Relaxed structures: Fddd TiSi2(010) on Pnma SrCaGe(001)

2 cells of TiSi2(010) on 1 of SrCaGe(001), with [101] along [010]; the film is strained by +1.3% and −3.2% in the plane and +0.4% along its normal. The learned potential PET-MAD placed the film on the substrate, for up to three pairs of terminations. DFT then relaxed up to 6 Å on each side of the interface, with the rest of the substrate held and the rest of the film rigid, and the same atoms of each slab alone.

The interface (10 Ca, 10 Ge, 24 Si, 10 Sr and 12 Ti atoms), relaxed in r2SCAN+rVV10:
66
Lattice="4.9227 0 0 0 8.089 0 0 0 48" pbc="T T F"
Sr 3.694 3.718 6.898
Ge 1.229 1.967 7.732
Ca 1.225 7.097 7.715
Ca 3.692 1.132 9.199
Ge 3.687 6.144 9.334
Sr 1.23 3.943 10.131
Sr 1.232 7.968 11.402
Ge 3.692 2.159 12.089
Ca 3.692 5.239 12.379
Ca 1.231 2.85 13.732
Ge 1.231 5.931 14.023
Sr 3.692 0.174 14.687
Sr 3.692 4.219 15.982
Ge 1.231 1.886 16.647
Ca 1.231 6.894 16.937
Ca 3.692 1.195 18.29
Ge 3.692 6.203 18.58
Sr 1.231 3.87 19.245
Sr 1.231 7.915 20.54
Ge 3.692 2.159 21.204
Ca 3.692 5.239 21.495
Ca 1.231 2.85 22.848
Ge 1.231 5.931 23.138
Sr 3.698 0.17 23.81
Sr 3.701 4.101 25.038
Ge 1.226 1.855 25.727
Ca 1.247 6.979 26.04
Ge 3.724 6.046 27.525
Ca 3.678 0.957 27.603
Sr 1.206 4.141 28.17
Si 1.208 7.304 29.616
Si 3.647 2.658 29.861
Ti 3.549 6.139 30.158
Ti 1.159 1.973 30.395
Si 4.669 0.08 31.248
Si 2.287 4.131 31.203
Si 4.793 4.093 31.495
Si 2.349 0.028 31.628
Ti 3.537 2.082 32.442
Ti 1.059 6.111 32.361
Si 1.079 2.074 33.116
Si 3.532 6.116 33.072
Si 4.771 0.039 33.788
Si 2.292 4.118 33.76
Ti 2.303 0.041 34.388
Ti 4.754 4.091 34.369
Si 3.524 2.073 35.204
Si 1.062 6.117 35.204
Si 1.061 2.072 35.756
Si 3.522 6.117 35.756
Ti 4.753 0.051 36.544
Ti 2.292 4.095 36.544
Si 2.289 0.05 37.153
Si 4.75 4.094 37.153
Si 3.523 2.063 37.85
Si 1.061 6.108 37.85
Ti 1.067 2.071 38.518
Ti 3.528 6.115 38.518
Si 4.745 0.047 39.358
Si 2.283 4.091 39.358
Si 2.369 0.023 39.642
Si 4.831 4.067 39.642
Ti 3.494 2.092 40.619
Ti 1.032 6.137 40.619
Si 0.991 1.167 41.169
Si 3.453 5.212 41.169

The strained slab of Fddd TiSi2(010) alone (24 Si and 12 Ti atoms), relaxed in r2SCAN+rVV10:
36
Lattice="4.9227 0 0 0 8.089 0 0 0 25.6" pbc="T T F"
Si 3.448 1.705 7.138
Si 0.986 5.749 7.138
Ti 1.014 2.048 7.652
Ti 3.476 6.093 7.652
Si 2.332 4.031 8.441
Si 4.793 8.075 8.441
Si 2.303 0.055 8.793
Si 4.764 4.099 8.793
Ti 3.548 2.066 9.789
Ti 1.087 6.111 9.789
Si 1.085 2.045 10.386
Si 3.547 6.09 10.386
Si 4.776 0.029 11.079
Si 2.315 4.074 11.079
Ti 2.319 0.033 11.688
Ti 4.78 4.078 11.688
Si 3.551 2.055 12.528
Si 1.09 6.1 12.528
Si 1.088 2.055 13.079
Si 3.55 6.1 13.079
Ti 4.781 0.033 13.867
Ti 2.319 4.078 13.867
Si 2.317 0.032 14.476
Si 4.778 4.077 14.476
Si 3.55 2.046 15.174
Si 1.089 6.09 15.174
Ti 1.094 2.053 15.841
Ti 3.556 6.098 15.841
Si 4.772 0.029 16.682
Si 2.311 4.074 16.682
Si 2.397 0.005 16.965
Si 4.858 4.05 16.965
Ti 3.521 2.075 17.942
Ti 1.06 6.119 17.942
Si 1.019 1.15 18.493
Si 3.48 5.194 18.493
